Relaxed structures from a DFT study of NH3 adsorbed on Si(111), with one F on each top Si atom

They can include metastable forms and reference structures, such as a clean host or a free molecule. Learned potentials proposed many of the starting structures, and made any amorphous part.

A slab (F9H12NSi54), relaxed in r2SCAN+rVV10 with the first 27 atoms held:
76
Lattice="11.531 0 0 -5.7655 9.9862 0 0 0 27" pbc="T T F"
H 1.922 1.11 5
H 5.766 1.11 5
H 9.609 1.11 5
H 0 4.438 5
H 3.844 4.438 5
H 7.687 4.438 5
H -1.922 7.767 5
H 1.922 7.767 5
H 5.766 7.767 5
Si 1.922 1.11 6.495
Si 5.766 1.11 6.495
Si 9.609 1.11 6.495
Si 0 4.438 6.495
Si 3.844 4.438 6.495
Si 7.687 4.438 6.495
Si -1.922 7.767 6.495
Si 1.922 7.767 6.495
Si 5.766 7.767 6.495
Si 0 0 7.28
Si 3.844 0 7.28
Si 7.687 0 7.28
Si -1.922 3.329 7.28
Si 1.922 3.329 7.28
Si 5.766 3.329 7.28
Si -3.844 6.657 7.28
Si 0 6.657 7.28
Si 3.844 6.657 7.28
Si 0 0.002 9.624
Si -1.919 3.327 9.624
Si 1.92 3.327 9.624
Si 5.766 3.361 9.64
Si 3.873 6.641 9.64
Si 7.66 6.641 9.64
Si 0.001 6.662 9.622
Si -1.917 9.983 9.621
Si 1.918 9.983 9.622
Si 0.001 2.219 10.416
Si 3.851 2.219 10.387
Si 7.683 2.219 10.388
Si -1.924 5.552 10.389
Si 1.926 5.552 10.389
Si -3.84 8.871 10.387
Si 0.001 8.876 10.422
Si 3.842 8.871 10.388
Si 5.767 5.547 10.561
Si 3.844 2.213 12.731
Si 7.689 2.213 12.732
Si -1.915 5.55 12.733
Si 1.917 5.55 12.733
Si -3.838 8.88 12.731
Si 3.839 8.88 12.732
Si 0.001 2.219 12.775
Si 0.001 8.876 12.787
Si 5.766 5.548 13.023
Si 1.932 1.104 13.508
Si 5.766 1.122 13.508
Si 9.602 1.104 13.508
Si 0.001 4.447 13.508
Si -1.932 7.76 13.508
Si 1.934 7.76 13.509
Si 3.784 4.402 13.551
Si 7.749 4.403 13.552
Si 5.767 7.837 13.551
F 1.959 1.088 15.112
F 9.577 1.089 15.113
F 5.767 1.174 15.116
F 3.517 4.244 15.133
F 8.016 4.248 15.134
F 0.002 4.477 15.113
F -1.977 7.734 15.116
F 1.98 7.734 15.117
F 5.77 8.148 15.133
N 5.763 5.55 15.902
H 5.763 4.608 16.276
H 4.948 6.021 16.277
H 6.579 6.021 16.276

A slab (F9H12NSi54), relaxed in r2SCAN+rVV10 with the first 27 atoms held:
76
Lattice="11.531 0 0 -5.7655 9.9862 0 0 0 27" pbc="T T F"
H 1.922 1.11 5
H 5.766 1.11 5
H 9.609 1.11 5
H 0 4.438 5
H 3.844 4.438 5
H 7.687 4.438 5
H -1.922 7.767 5
H 1.922 7.767 5
H 5.766 7.767 5
Si 1.922 1.11 6.495
Si 5.766 1.11 6.495
Si 9.609 1.11 6.495
Si 0 4.438 6.495
Si 3.844 4.438 6.495
Si 7.687 4.438 6.495
Si -1.922 7.767 6.495
Si 1.922 7.767 6.495
Si 5.766 7.767 6.495
Si 0 0 7.28
Si 3.844 0 7.28
Si 7.687 0 7.28
Si -1.922 3.329 7.28
Si 1.922 3.329 7.28
Si 5.766 3.329 7.28
Si -3.844 6.657 7.28
Si 0 6.657 7.28
Si 3.844 6.657 7.28
Si 3.845 -0.001 9.604
Si -1.921 3.329 9.629
Si 1.919 3.338 9.63
Si 5.77 3.338 9.631
Si 0.007 6.649 9.63
Si 7.682 6.649 9.63
Si 3.845 6.657 9.641
Si 1.932 9.984 9.63
Si 5.757 9.985 9.63
Si 0.001 2.219 10.415
Si 3.845 2.214 10.374
Si 7.689 2.219 10.415
Si -1.921 5.547 10.415
Si -3.838 8.878 10.373
Si -0.003 8.878 10.374
Si 1.928 5.55 10.453
Si 5.762 5.55 10.455
Si 3.845 8.871 10.452
Si 3.844 2.211 12.708
Si -3.836 8.88 12.707
Si -0.007 8.881 12.709
Si 0.003 2.218 12.771
Si 7.686 2.218 12.772
Si -1.921 5.55 12.772
Si 1.934 5.555 12.829
Si 5.754 5.555 12.832
Si 3.844 8.863 12.829
Si 1.936 1.101 13.493
Si 5.754 1.102 13.493
Si 9.611 1.112 13.535
Si -0.001 4.436 13.535
Si 7.691 4.436 13.536
Si -1.921 7.781 13.493
Si 1.882 7.79 13.549
Si 3.844 4.391 13.551
Si 5.807 7.791 13.551
F 1.959 1.088 15.097
F 5.732 1.089 15.098
F 9.611 1.124 15.142
F 3.841 4.077 15.131
F -0.012 4.429 15.143
F 7.705 4.428 15.144
F -1.922 7.807 15.098
F 1.619 7.942 15.131
F 6.078 7.95 15.13
N 3.853 6.653 15.788
H 3.039 6.186 16.171
H 4.664 6.183 16.176
H 3.854 7.592 16.171

A slab (F9H12NSi54), relaxed in r2SCAN+rVV10 with the first 27 atoms held:
76
Lattice="11.531 0 0 -5.7655 9.9862 0 0 0 27" pbc="T T F"
H 1.922 1.11 5
H 5.766 1.11 5
H 9.609 1.11 5
H 0 4.438 5
H 3.844 4.438 5
H 7.687 4.438 5
H -1.922 7.767 5
H 1.922 7.767 5
H 5.766 7.767 5
Si 1.922 1.11 6.495
Si 5.766 1.11 6.495
Si 9.609 1.11 6.495
Si 0 4.438 6.495
Si 3.844 4.438 6.495
Si 7.687 4.438 6.495
Si -1.922 7.767 6.495
Si 1.922 7.767 6.495
Si 5.766 7.767 6.495
Si 0 0 7.28
Si 3.844 0 7.28
Si 7.687 0 7.28
Si -1.922 3.329 7.28
Si 1.922 3.329 7.28
Si 5.766 3.329 7.28
Si -3.844 6.657 7.28
Si 0 6.657 7.28
Si 3.844 6.657 7.28
Si 0 0.002 9.624
Si -1.92 3.328 9.624
Si 1.921 3.327 9.624
Si 5.766 3.362 9.64
Si 3.873 6.641 9.64
Si 7.659 6.64 9.64
Si 0.001 6.662 9.621
Si -1.917 9.983 9.621
Si 1.918 9.984 9.621
Si 0.001 2.219 10.416
Si 3.851 2.219 10.387
Si 7.682 2.219 10.388
Si -1.924 5.552 10.388
Si 1.926 5.552 10.388
Si -3.84 8.871 10.387
Si 0.001 8.876 10.421
Si 3.842 8.871 10.388
Si 5.767 5.547 10.564
Si 3.843 2.213 12.731
Si 7.689 2.212 12.732
Si -1.915 5.55 12.732
Si 1.916 5.55 12.732
Si -3.838 8.88 12.73
Si 3.839 8.88 12.732
Si 0.001 2.219 12.775
Si 0 8.876 12.786
Si 5.766 5.548 13.027
Si 1.932 1.104 13.508
Si 5.766 1.122 13.508
Si 9.602 1.104 13.508
Si 0.001 4.447 13.508
Si -1.932 7.76 13.508
Si 1.934 7.76 13.509
Si 3.784 4.402 13.551
Si 7.749 4.402 13.552
Si 5.767 7.837 13.551
F 1.958 1.088 15.112
F 9.577 1.089 15.113
F 5.767 1.173 15.116
F 3.515 4.243 15.133
F 8.017 4.248 15.134
F 0.002 4.477 15.113
F -1.977 7.735 15.116
F 1.979 7.734 15.116
F 5.77 8.149 15.133
N 5.762 5.55 15.9
H 5.767 4.607 16.272
H 4.945 6.018 16.273
H 6.577 6.025 16.271
